Relaxed structures: Pnma GeS(100) on F-43m InAs(110)

5 cells of GeS(100) on 3 of InAs(110), with [001] along [1-10]; the film is strained by +1.4% and −2.4% in the plane and +0.3% along its normal. The learned potential PET-MAD placed the film on the substrate, for up to three pairs of terminations. DFT then relaxed up to 6 Å on each side of the interface, with the rest of the substrate held and the rest of the film rigid, and the same atoms of each slab alone.

The strained slab of Pnma GeS(100) alone (50 Ge and 50 S atoms), relaxed in r2SCAN+rVV10:
100
Lattice="4.3047 0 0 0 18.2631 0 0 0 38.4" pbc="T T F"
Ge 1.016 1.4 7.269
Ge 1.016 5.052 7.27
Ge 1.017 8.705 7.27
Ge 1.017 12.357 7.27
Ge 1.016 16.009 7.269
S 2.606 3.226 7.548
S 2.607 6.878 7.549
S 2.607 10.531 7.549
S 2.607 14.183 7.547
S 2.606 17.836 7.547
S 0.465 1.399 9.608
S 0.465 5.052 9.609
S 0.466 8.705 9.609
S 0.466 12.357 9.609
S 0.464 16.01 9.608
Ge 3.18 3.225 9.895
Ge 3.181 6.878 9.896
Ge 3.181 10.531 9.896
Ge 3.18 14.183 9.894
Ge 3.18 17.835 9.894
Ge 2.202 1.389 12.597
Ge 2.202 5.042 12.597
Ge 2.202 8.694 12.597
Ge 2.202 12.347 12.597
Ge 2.202 16 12.597
S 0.611 3.219 12.882
S 0.611 6.872 12.882
S 0.611 10.524 12.882
S 0.611 14.177 12.882
S 0.611 17.83 12.882
S 2.76 1.395 14.966
S 2.76 5.048 14.966
S 2.76 8.701 14.966
S 2.76 12.353 14.966
S 2.76 16.006 14.966
Ge 0.044 3.217 15.252
Ge 0.044 6.87 15.252
Ge 0.044 10.523 15.252
Ge 0.044 14.175 15.252
Ge 0.044 17.828 15.252
Ge 1.097 1.44 17.869
Ge 1.097 5.092 17.869
Ge 1.097 8.745 17.869
Ge 1.097 12.397 17.869
Ge 1.097 16.05 17.869
S 2.687 3.262 18.154
S 2.687 6.915 18.154
S 2.687 10.568 18.154
S 2.687 14.22 18.154
S 2.687 17.873 18.154
S 0.534 1.431 20.235
S 0.534 5.084 20.235
S 0.534 8.736 20.235
S 0.534 12.389 20.235
S 0.534 16.041 20.235
Ge 3.251 3.26 20.523
Ge 3.251 6.913 20.523
Ge 3.251 10.566 20.523
Ge 3.251 14.218 20.523
Ge 3.251 17.871 20.523
Ge 2.202 1.389 23.148
Ge 2.202 5.042 23.148
Ge 2.202 8.694 23.148
Ge 2.202 12.347 23.148
Ge 2.202 16 23.148
S 0.611 3.219 23.434
S 0.611 6.872 23.434
S 0.611 10.524 23.434
S 0.611 14.177 23.434
S 0.611 17.83 23.434
S 2.76 1.395 25.518
S 2.76 5.048 25.518
S 2.76 8.701 25.518
S 2.76 12.353 25.518
S 2.76 16.006 25.518
Ge 0.044 3.217 25.803
Ge 0.044 6.87 25.803
Ge 0.044 10.523 25.803
Ge 0.044 14.175 25.803
Ge 0.044 17.828 25.803
Ge 1.011 1.406 28.543
Ge 1.011 5.059 28.543
Ge 1.011 8.711 28.543
Ge 1.011 12.364 28.543
Ge 1.011 16.017 28.543
S 2.606 3.229 28.829
S 2.606 6.882 28.829
S 2.606 10.535 28.829
S 2.606 14.187 28.829
S 2.606 17.84 28.829
S 0.435 1.403 30.879
S 0.435 5.056 30.879
S 0.435 8.708 30.879
S 0.435 12.361 30.879
S 0.435 16.013 30.879
Ge 3.146 3.228 31.172
Ge 3.146 6.88 31.172
Ge 3.146 10.533 31.172
Ge 3.146 14.186 31.172
Ge 3.146 17.838 31.172
